Relaxed surfaces of La4Rh8P9 (Cmcm)

Miller indices refer to the conventional cell with roughly a = 13.0 Å, b = 18.9 Å, c = 5.8 Å. A slab's termination, or an adsorbate's site, needn't be the most stable one. Unless it was free, the lattice is the bulk crystal's, which may come from another functional.

A (110) slab with C added as an adsorbate (1 C, 8 La, 18 P and 16 Rh atoms), relaxed in RPBE with the first 30 atoms held:
43
Lattice="5.8364 0 0 0 11.6548 0 0 0 26.1764" pbc="T T F"
P 1.459 6.417 6.551
Rh 4.377 2.39 7.51
P 2.977 0.413 7.689
P 5.777 0.413 7.689
La 1.459 3.178 7.845
P 4.377 7.996 7.778
La 1.459 9.174 7.839
Rh 2.93 6.148 8.31
Rh 5.825 6.148 8.31
Rh 4.377 10.27 8.529
P 4.377 4.284 8.77
Rh 1.459 0.447 9.608
P 1.459 6.489 10.173
La 4.377 1.485 10.374
P 0 10.366 10.414
P 2.918 10.366 10.414
Rh 0.016 4.527 10.671
Rh 2.903 4.527 10.671
La 4.377 7.584 10.804
P 1.459 2.566 11.017
Rh 1.459 8.661 11.318
Rh 4.377 10.462 12.358
P 4.377 4.902 12.659
La 1.459 11.539 12.872
Rh 2.934 2.942 13.005
Rh 5.821 2.942 13.005
La 1.459 5.984 13.302
P 0 8.757 13.262
P 2.918 8.757 13.262
P 4.377 0.98 13.504
Rh 4.379 7.005 14.064
P 1.497 3.167 14.894
Rh 1.431 8.805 15.168
Rh 5.819 1.432 15.326
Rh 2.946 1.227 15.426
La 4.419 4.285 15.727
La 4.324 9.863 15.729
P 0.066 6.989 15.996
P 2.852 7.018 15.992
P 1.469 11.005 16.126
Rh 1.499 5.03 16.198
C 0.08 0.047 16.912
P 4.503 0.953 17.322

A (110) slab with C added as an adsorbate (1 C, 8 La, 18 P and 16 Rh atoms), relaxed in RPBE with the first 30 atoms held:
43
Lattice="5.8364 0 0 0 11.6548 0 0 0 26.1764" pbc="T T F"
P 1.459 6.417 6.551
Rh 4.377 2.39 7.51
P 2.977 0.413 7.689
P 5.777 0.413 7.689
La 1.459 3.178 7.845
P 4.377 7.996 7.778
La 1.459 9.174 7.839
Rh 2.93 6.148 8.31
Rh 5.825 6.148 8.31
Rh 4.377 10.27 8.529
P 4.377 4.284 8.77
Rh 1.459 0.447 9.608
P 1.459 6.489 10.173
La 4.377 1.485 10.374
P 0 10.366 10.414
P 2.918 10.366 10.414
Rh 0.016 4.527 10.671
Rh 2.903 4.527 10.671
La 4.377 7.584 10.804
P 1.459 2.566 11.017
Rh 1.459 8.661 11.318
Rh 4.377 10.462 12.358
P 4.377 4.902 12.659
La 1.459 11.539 12.872
Rh 2.934 2.942 13.005
Rh 5.821 2.942 13.005
La 1.459 5.984 13.302
P 0 8.757 13.262
P 2.918 8.757 13.262
P 4.377 0.98 13.504
Rh 4.38 7.03 14.085
P 1.431 3.127 14.885
Rh 1.466 8.84 15.158
Rh 0.049 1.243 15.274
Rh 2.908 1.314 15.387
La 4.377 9.962 15.691
La 4.475 4.287 15.77
P 1.451 11.119 15.908
P 0.194 6.941 15.95
P 2.82 7.019 15.971
Rh 1.571 4.914 16.417
C 2.447 3.429 17.313
P 3.284 2.05 17.697

A (110) slab with CH3 added as an adsorbate (1 C, 3 H, 8 La, 18 P and 16 Rh atoms), relaxed in RPBE with the first 30 atoms held:
46
Lattice="5.8364 0 0 0 11.6548 0 0 0 26.1764" pbc="T T F"
P 1.459 6.417 6.551
Rh 4.377 2.39 7.51
P 2.977 0.413 7.689
P 5.777 0.413 7.689
La 1.459 3.178 7.845
P 4.377 7.996 7.778
La 1.459 9.174 7.839
Rh 2.93 6.148 8.31
Rh 5.825 6.148 8.31
Rh 4.377 10.27 8.529
P 4.377 4.284 8.77
Rh 1.459 0.447 9.608
P 1.459 6.489 10.173
La 4.377 1.485 10.374
P 0 10.366 10.414
P 2.918 10.366 10.414
Rh 0.016 4.527 10.671
Rh 2.903 4.527 10.671
La 4.377 7.584 10.804
P 1.459 2.566 11.017
Rh 1.459 8.661 11.318
Rh 4.377 10.462 12.358
P 4.377 4.902 12.659
La 1.459 11.539 12.872
Rh 2.934 2.942 13.005
Rh 5.821 2.942 13.005
La 1.459 5.984 13.302
P 0 8.757 13.262
P 2.918 8.757 13.262
P 4.377 0.98 13.504
Rh 4.377 7.028 14.056
P 1.459 3.2 14.906
Rh 1.459 8.859 15.15
Rh 2.933 1.344 15.393
Rh 5.823 1.35 15.393
La 4.375 9.995 15.678
La 4.377 4.32 15.84
P 1.458 11.134 15.899
P 0.042 7.087 15.983
P 2.876 7.086 15.983
Rh 1.459 5.125 16.149
P 4.379 1.603 17.186
H 4.832 11.093 18.46
C 4.383 0.426 18.659
H 3.356 0.29 19.026
H 4.99 0.885 19.455

A (110) slab (8 La, 18 P and 16 Rh atoms), relaxed in RPBE with the first 30 atoms held:
42
Lattice="5.8364 0 0 0 11.6548 0 0 0 26.1764" pbc="T T F"
P 1.459 6.417 6.551
Rh 4.377 2.39 7.51
P 2.977 0.413 7.689
P 5.777 0.413 7.689
La 1.459 3.178 7.845
P 4.377 7.996 7.778
La 1.459 9.174 7.839
Rh 2.93 6.148 8.31
Rh 5.825 6.148 8.31
Rh 4.377 10.27 8.529
P 4.377 4.284 8.77
Rh 1.459 0.447 9.608
P 1.459 6.489 10.173
La 4.377 1.485 10.374
P 0 10.366 10.414
P 2.918 10.366 10.414
Rh 0.016 4.527 10.671
Rh 2.903 4.527 10.671
La 4.377 7.584 10.804
P 1.459 2.566 11.017
Rh 1.459 8.661 11.318
Rh 4.377 10.462 12.358
P 4.377 4.902 12.659
La 1.459 11.539 12.872
Rh 2.934 2.942 13.005
Rh 5.821 2.942 13.005
La 1.459 5.984 13.302
P 0 8.757 13.262
P 2.918 8.757 13.262
P 4.377 0.98 13.504
Rh 4.377 7.021 14.072
P 1.459 3.185 14.913
Rh 1.459 8.849 15.148
Rh 0.008 1.322 15.367
Rh 2.91 1.321 15.367
La 4.377 4.285 15.827
La 4.377 9.956 15.835
P 1.459 11.124 15.897
P 0.059 7.056 15.989
P 2.859 7.056 15.989
Rh 1.459 5.083 16.17
P 4.377 1.055 17.13
